Relaxed structures from a DFT study of the aqueous cleavage of the Si-O bond of Si(OH)-O at a corner of the cube Si8O12, whose other corners bear H (a cluster model of SiO2) by H3PO4; 3 further explicit waters

They can include metastable forms and fragments. Learned potentials proposed many of the starting structures.

The reactants' complex (17 H, 20 O, 1 P and 8 Si atoms, singlet), relaxed in B3LYP-D4 in a continuum of water:
46
pbc="F F F"
O -0.205 -3.66 0.541
Si -0.72 -2.399 -0.322
O 0.54 -1.524 -0.862
Si 1.262 -0.303 -1.645
O 0.874 1.109 -0.896
Si -0.429 2.035 -0.52
O -1.245 2.387 -1.883
Si -2.206 2.006 -3.144
O -1.389 1.012 -4.148
Si -0.496 -0.35 -4.259
O 0.724 -0.26 -3.181
O -1.435 -1.635 -3.906
Si -2.429 -2.434 -2.89
O -3.597 -1.417 -2.383
Si -4.165 -0.021 -1.762
O -3.531 1.231 -2.596
O -3.708 0.103 -0.2
Si -2.429 -0.01 0.815
O -1.398 1.211 0.492
O -1.697 -1.434 0.548
O -1.568 -2.95 -1.601
O 0.72 -0.534 2.317
P 1.969 -1.455 2.503
O 3.077 -0.993 1.491
O 2.536 -1.238 3.959
O 1.625 -2.886 2.305
O 0.876 1.835 3.317
O 3.225 1.529 0.892
O 3.369 1.251 4.379
H 0.484 -3.449 1.232
H 2.713 -0.456 -1.63
H 0.041 3.259 0.124
H -2.598 3.218 -3.858
H 0.039 -0.48 -5.611
H -3.021 -3.581 -3.572
H -5.622 0.012 -1.854
H -2.89 0.082 2.197
H 0.774 0.427 2.659
H 3.6 1.492 5.29
H 1.772 1.809 3.724
H 2.892 -0.32 4.152
H 0.895 2.573 2.689
H 3.15 0.004 1.301
H 3 2.065 1.669
H 2.476 1.648 0.28
H 4.142 1.492 3.843

The products' complex (17 H, 20 O, 1 P and 8 Si atoms, singlet), relaxed in B3LYP-D4 in a continuum of water:
46
pbc="F F F"
O -1.956 0.981 -2.514
Si -0.668 0.336 -1.784
O -0.949 0.048 -0.211
Si -1.792 -0.765 0.923
O -2.021 -2.294 0.399
Si -1.392 -3.707 -0.122
O -0.312 -4.252 0.974
Si 1.044 -3.92 1.818
O 0.697 -2.792 2.945
Si 0.355 -1.216 3.208
O -0.924 -0.789 2.295
O 1.647 -0.318 2.792
Si 2.551 0.285 1.571
O 2.507 -0.747 0.302
Si 2.704 -2.249 -0.297
O 2.178 -3.333 0.804
O 1.812 -2.384 -1.652
Si 0.379 -2.516 -2.414
O -0.619 -3.461 -1.537
O -0.288 -1.037 -2.555
O 1.897 1.718 1.176
O 1.631 2.939 -3.517
P 1.134 2.806 -2.003
O 2.279 2.977 -1.05
O -0.044 3.731 -1.891
O 0.651 1.293 -1.882
O -1.664 3.723 0.032
O -3.689 2.276 -0.868
O -0.535 2.591 2.001
H -2.625 1.465 -1.971
H -3.088 -0.132 1.167
H -2.455 -4.691 -0.299
H 1.531 -5.134 2.467
H 0.048 -1.015 4.621
H 3.936 0.418 2.039
H 4.107 -2.515 -0.613
H 0.57 -3.097 -3.74
H 2.451 2.454 -3.712
H 2.103 2.198 0.311
H -0.987 3.729 -0.759
H -1.21 3.256 0.839
H -2.457 3.177 -0.252
H -4.115 1.68 -0.229
H -4.408 2.8 -1.257
H -0.372 3.224 2.717
H 0.359 2.263 1.728

An intermediate (17 H, 20 O, 1 P and 8 Si atoms, singlet), relaxed in B3LYP-D4 in a continuum of water:
46
pbc="F F F"
O -0.839 1.618 -2.159
Si -0.396 0.399 -1.108
O -1.323 -0.966 -0.955
Si -1.67 -2.256 -0.056
O -1.044 -2 1.458
Si 0.335 -2.197 2.343
O 1.176 -3.462 1.769
Si 2.255 -4.13 0.741
O 1.457 -4.593 -0.605
Si 0.255 -4.134 -1.615
O -0.987 -3.586 -0.7
O 0.78 -2.941 -2.582
Si 1.583 -1.516 -2.749
O 2.975 -1.638 -1.886
Si 3.707 -1.619 -0.435
O 3.377 -3.016 0.35
O 3.142 -0.372 0.451
Si 1.829 0.287 1.172
O 1.208 -0.832 2.199
O 0.719 0.675 0.072
O 0.702 -0.281 -2.241
O -0.816 2.152 2.249
P -2.024 1.558 1.473
O -3.271 2.464 1.607
O -2.459 0.283 2.283
O -1.705 1.273 0.032
O 0.442 3.992 1.046
O -3.351 4.475 0.098
O -1.027 4.152 -1.229
H -0.367 1.554 -3.003
H -3.112 -2.457 0.072
H -0.026 -2.417 3.741
H 2.895 -5.285 1.364
H -0.18 -5.281 -2.409
H 1.938 -1.362 -4.163
H 5.153 -1.488 -0.601
H 2.256 1.459 1.932
H -4.101 4.426 -0.516
H -3.321 3.3 0.978
H -1.933 -0.535 2.121
H 0.384 4.839 1.515
H -0.975 3.243 -1.625
H -0.293 2.915 1.775
H -2.535 4.407 -0.467
H -0.046 4.127 0.192
H -0.769 4.769 -1.93

A reactant or product on its own (11 H, 17 O, 1 P and 8 Si atoms, singlet), relaxed in B3LYP-D4 in a continuum of water:
37
pbc="F F F"
O 4.544 -0.725 1.562
P 3.405 0.15 1.255
O 3.831 1.635 0.985
O 2.344 0.154 2.424
O 2.594 -0.249 -0.04
Si 1.913 -1.593 -0.709
O 3.049 -2.594 -1.28
O 1.042 -1.092 -1.96
Si -0.286 -0.883 -2.878
O -0.729 0.681 -2.799
Si -1.398 1.917 -1.982
O -0.37 2.381 -0.805
Si 0.041 2.737 0.721
O 1.632 3.148 0.797
O -0.07 1.384 1.657
Si -1.288 0.386 2.173
O -2.583 0.65 1.23
Si -3.459 0.479 -0.138
O -2.792 1.422 -1.29
O -3.401 -1.077 -0.617
Si -2.473 -2.327 -1.105
O -1.483 -1.821 -2.296
O -1.572 -2.835 0.156
Si -0.391 -2.509 1.23
O -0.757 -1.136 2.026
O 1.01 -2.305 0.426
H 3.063 2.264 0.88
H 1.509 0.64 2.227
H 3.674 -3.023 -0.675
H 0.002 -1.241 -4.263
H -1.664 3.022 -2.899
H -0.813 3.807 1.245
H 1.903 4.025 0.478
H -1.607 0.674 3.569
H -4.843 0.879 0.098
H -3.319 -3.416 -1.582
H -0.256 -3.61 2.178
